Relaxed surfaces of SrCa3Cu (P21/m)

Miller indices refer to the conventional cell with roughly a = 10.0 Å, b = 4.2 Å, c = 10.0 Å, beta = 113.6°. A slab's termination, or an adsorbate's site, needn't be the most stable one. Unless it was free, the lattice is the bulk crystal's, which may come from another functional.

A (001) slab (12 Ca, 4 Cu and 4 Sr atoms), relaxed in r2SCAN:
20
Lattice="4.2111 0 0 0 10.0417 0 0 0 32.1273" pbc="T T F"
Sr 3.158 0.186 7.699
Ca 3.158 6.085 9.208
Ca 1.053 2.984 9.938
Ca 1.053 8.786 10.635
Cu 1.053 5.591 11.322
Cu 3.158 4.313 11.678
Ca 3.158 1.272 12.335
Ca 3.158 6.962 12.995
Ca 1.053 3.923 13.988
Sr 1.053 9.738 15.259
Sr 3.158 6.31 16.869
Ca 3.158 2.082 18.139
Ca 1.053 9.085 19.132
Ca 1.053 4.734 19.793
Cu 1.053 1.693 20.45
Cu 3.158 0.415 20.805
Ca 3.158 7.261 21.492
Ca 3.158 3.021 22.189
Ca 1.053 9.962 22.92
Sr 1.053 5.819 24.429

A (101) slab (18 Ca, 6 Cu and 6 Sr atoms), relaxed in r2SCAN:
30
Lattice="4.2111 0 0 0 16.801 0 0 0 31.0515" pbc="T T F"
Ca 1.053 11.969 7.63
Ca 3.158 9.062 8.505
Ca 3.158 14.855 8.823
Cu 3.158 11.938 9.73
Sr 3.158 2.345 9.768
Cu 1.053 13.218 10.239
Sr 1.053 6.168 10.406
Ca 1.053 10.313 11.397
Ca 1.053 16.251 11.501
Ca 3.158 13.371 12.373
Ca 1.053 3.379 13.152
Ca 3.158 6.423 14.034
Ca 3.158 0.648 14.261
Sr 3.158 10.705 15.24
Cu 3.158 3.587 15.335
Cu 1.053 4.828 15.716
Sr 1.053 14.51 15.812
Ca 1.053 7.766 16.79
Ca 1.053 1.991 17.017
Ca 3.158 5.035 17.9
Ca 1.053 11.844 18.678
Ca 3.158 8.964 19.551
Ca 3.158 14.902 19.654
Sr 3.158 2.246 20.646
Cu 3.158 11.997 20.812
Sr 1.053 6.069 21.284
Cu 1.053 13.277 21.322
Ca 1.053 10.36 22.229
Ca 1.053 16.153 22.546
Ca 3.158 13.246 23.422

A (10-1) slab (12 Ca, 4 Cu and 4 Sr atoms), relaxed in r2SCAN:
20
Lattice="4.2111 0 0 0 10.9615 0 0 0 30.9878" pbc="T T F"
Ca 3.158 9.926 7.75
Ca 1.053 7.053 9.226
Sr 3.158 3.033 9.274
Ca 1.053 10.686 10.606
Cu 3.158 8.598 10.773
Cu 1.053 8.151 12.05
Ca 3.158 5.963 12.083
Sr 1.053 2.604 13.113
Ca 3.158 9.816 13.688
Ca 1.053 6.882 14.888
Ca 3.158 4.038 16.1
Ca 1.053 1.104 17.3
Sr 3.158 8.316 17.875
Cu 3.158 2.769 18.938
Ca 1.053 4.957 18.905
Cu 1.053 2.322 20.215
Ca 3.158 0.234 20.382
Sr 1.053 7.887 21.714
Ca 3.158 3.867 21.761
Ca 1.053 0.994 23.238

A (102) slab (18 Ca, 6 Cu and 6 Sr atoms), relaxed in r2SCAN with the first 16 atoms held:
30
Lattice="4.2111 0 0 0 25.8039 0 0 0 26.7704" pbc="T T F"
Ca 1.053 3.391 11.269
Ca 3.158 6.577 11.453
Sr 1.053 14.806 11.462
Sr 3.158 10.998 11.74
Ca 1.053 19.227 11.749
Ca 3.158 22.413 11.933
Ca 3.158 0.895 12.847
Cu 3.158 4.033 13.331
Cu 1.053 5.353 13.44
Ca 1.053 8.491 13.923
Ca 1.053 12.777 14.837
Ca 3.158 15.963 15.021
Sr 1.053 24.192 15.031
Ca 1.053 2.81 15.318
Sr 3.158 20.384 15.308
Ca 3.158 5.995 15.502
Ca 1.053 19.972 7.634
Ca 3.158 23.043 8.116
Sr 3.158 1.615 8.192
Ca 3.158 17.369 9.176
Cu 3.158 20.42 9.699
Cu 1.053 21.77 9.891
Ca 1.053 24.981 10.4
Ca 3.158 10.209 16.371
Cu 3.158 13.42 16.879
Cu 1.053 14.77 17.071
Ca 1.053 17.821 17.595
Sr 1.053 7.771 18.578
Ca 1.053 12.147 18.654
Ca 3.158 15.218 19.137
